Relaxed surfaces of Cu2ZnSiS4 (Pc)

Miller indices refer to the conventional cell with roughly a = 6.1 Å, b = 6.4 Å, c = 9.6 Å, beta = 129.7°. A slab's termination, or an adsorbate's site, needn't be the most stable one. Unless it was free, the lattice is the bulk crystal's, which may come from another functional.

A (011) slab (12 Cu, 24 S, 6 Si and 6 Zn atoms), relaxed in r2SCAN with the first 16 atoms held:
48
Lattice="6.1118 0 0 -0.0038 9.7427 0 0 0 27.6724" pbc="T T F"
Cu 3.052 4.902 11.889
S 0.768 4.982 11.918
S 3.772 2.728 12.287
Zn -0.001 2.814 12.251
Zn 3.053 8.312 12.977
S 0.714 8.264 13.057
Si 0.023 6.271 13.46
S 3.989 6.255 13.49
S 0.935 2.006 14.211
Si 3.08 2.038 14.2
S 3.806 0.058 14.623
Cu 6.076 9.729 14.663
Cu 3.022 5.514 15.423
S 0.748 5.564 15.358
S 3.826 3.376 15.7
Cu -0.002 3.393 15.783
S 0.73 0.883 7.028
S 3.779 8.209 7.429
Cu 2.834 0.49 7.662
Zn 5.906 8.798 7.962
S 0.701 4.142 8.133
S 4.009 2.175 8.5
Si 0.069 2.174 8.601
Zn 2.819 4.065 8.854
S 0.963 7.516 9.392
Si 3.104 7.664 9.378
Cu 0.017 5.496 9.848
S 3.881 5.724 9.892
S 0.743 1.419 10.492
Cu 3.034 1.449 10.489
Cu 0.002 8.942 10.944
S 3.823 9.024 10.853
S 0.764 9.101 16.709
Cu 3.045 9.03 16.77
S 3.765 6.864 17.106
Zn 6.095 6.962 17.178
S 0.781 2.624 17.786
Zn 3.1 2.767 17.887
Si 0.068 0.651 18.317
S 4.025 0.702 18.269
Cu 5.929 4.253 18.903
S 0.946 6.142 19.131
Si 3.133 6.199 19.098
S 3.806 4.217 19.499
Cu 2.833 9.27 19.749
Cu 5.903 7.838 20.069
S 0.753 0.115 20.212
S 3.792 7.457 20.633

A (010) slab (8 Cu, 16 S, 4 Si and 4 Zn atoms), relaxed in r2SCAN:
32
Lattice="6.1118 0 0 -0.0038 7.3739 0 0 0 24.7083" pbc="T T F"
S 3.769 1.782 6.997
S 3.742 5.616 6.956
Zn 5.884 1.833 7.706
Cu 5.816 5.542 7.65
S 0.979 7.332 7.934
Si 3.153 7.35 7.985
Cu 3.135 3.723 8.134
S 0.835 3.738 8.317
Cu 0.014 0.023 10.035
S 3.835 0.07 10.051
Si 0.056 3.736 10.327
S 4.024 3.686 10.286
Cu 3.048 1.861 11.249
Zn 3.095 5.586 11.223
S 0.771 1.932 11.251
S 0.746 5.525 11.28
S 3.803 1.838 13.428
Zn 0.041 1.899 13.486
Cu 6.102 5.548 13.459
S 3.825 5.619 13.457
S 0.97 -0.001 14.423
Si 3.114 0.049 14.382
Cu 3.068 3.71 14.673
S 0.777 3.757 14.658
S 3.893 0.051 16.391
Cu 0.081 0.036 16.575
Si 0.099 3.663 16.723
S 4.037 3.645 16.774
Zn 2.827 5.519 17.002
Cu 2.762 1.855 17.058
S 0.711 5.469 17.712
S 0.688 1.929 17.752

A (032) slab (24 Cu, 48 S, 12 Si and 12 Zn atoms), relaxed in r2SCAN with the first 62 atoms held:
96
Lattice="6.1118 0 0 -0.0114 25.5255 0 0 0 26.9625" pbc="T T F"
Cu 6.099 22.812 10.648
S 0.736 25.024 10.641
Cu 6.076 3.72 10.745
S 3.802 3.798 10.719
S 0.931 5.789 10.682
Si 3.077 5.823 10.677
S 0.711 12.152 10.73
Zn 3.049 12.215 10.661
Zn 6.103 16.52 10.749
Cu 3.01 24.963 10.695
Si 0.019 10.119 10.75
S 3.985 10.098 10.777
S 3.765 16.429 10.769
Cu 3.045 18.639 10.789
S 0.76 18.712 10.832
S 3.822 6.853 12.403
Cu 6.106 6.854 12.488
Cu 3.018 9.005 12.535
S 0.744 9.066 12.48
S 0.927 15.357 12.522
Si 3.073 15.39 12.517
Zn 3.045 21.782 12.501
S 3.772 0.47 12.608
Zn 6.111 0.562 12.588
Cu 3.052 2.681 12.628
Cu 6.072 13.288 12.584
S 3.798 13.366 12.559
Si 0.015 19.686 12.59
S 3.981 19.666 12.616
S 0.707 21.72 12.57
S 0.768 2.754 12.672
S 3.818 16.421 14.242
Zn 3.053 5.824 14.34
Cu 6.103 16.422 14.327
S 0.74 18.634 14.319
Si 0.023 3.728 14.429
S 0.714 5.762 14.409
S 3.768 10.038 14.448
Zn -0.005 10.129 14.428
Cu 3.014 18.572 14.374
S 3.794 22.933 14.398
Cu 6.068 22.855 14.424
S 0.923 24.924 14.361
Si 3.069 24.958 14.356
S 3.989 3.707 14.456
Cu 3.049 12.248 14.468
S 0.764 12.321 14.511
S 3.826 0.462 16.082
Cu 6.11 0.464 16.167
Cu 3.022 2.614 16.214
S 0.748 2.676 16.159
S 3.802 6.975 16.238
S 0.931 8.966 16.201
Si 3.077 9 16.196
S 0.711 15.329 16.249
Zn 3.049 15.392 16.18
Cu 6.076 6.897 16.263
Si 0.019 13.296 16.269
S 3.985 13.275 16.295
S 3.765 19.605 16.287
Zn -0.009 19.697 16.267
Cu 3.045 21.816 16.307
S 3.734 22.666 7.045
S 0.7 25.16 7.123
Zn 5.855 23.172 7.62
Cu 2.794 24.602 7.651
S 3.976 0.542 8.848
S 0.629 2.617 8.821
S 3.675 19.626 8.784
Si 3.101 21.636 8.828
S 0.924 21.675 8.8
Si 0.037 0.582 8.913
S 3.741 6.746 8.865
S 0.721 9.213 8.937
Zn 2.771 2.366 9.365
Zn 5.872 7.243 9.431
Cu 5.755 19.968 9.371
Cu 2.822 8.7 9.502
S 3.796 22.792 10.536
S 0.749 21.904 16.341
Cu 5.871 10.419 17.498
Cu 2.776 11.844 17.529
Cu 5.856 16.745 17.627
Zn 2.8 24.578 17.571
S 3.765 9.897 17.965
S 0.696 12.379 18.031
S 3.722 16.513 18.084
Si 3.101 18.548 18.094
S 0.911 18.552 18.094
S 0.665 24.947 18.113
S 3.99 22.817 18.218
Si 0.051 22.887 18.164
Cu 5.865 20 19.385
Cu 2.759 21.364 19.413
S 3.77 19.441 19.867
S 0.698 21.955 19.92
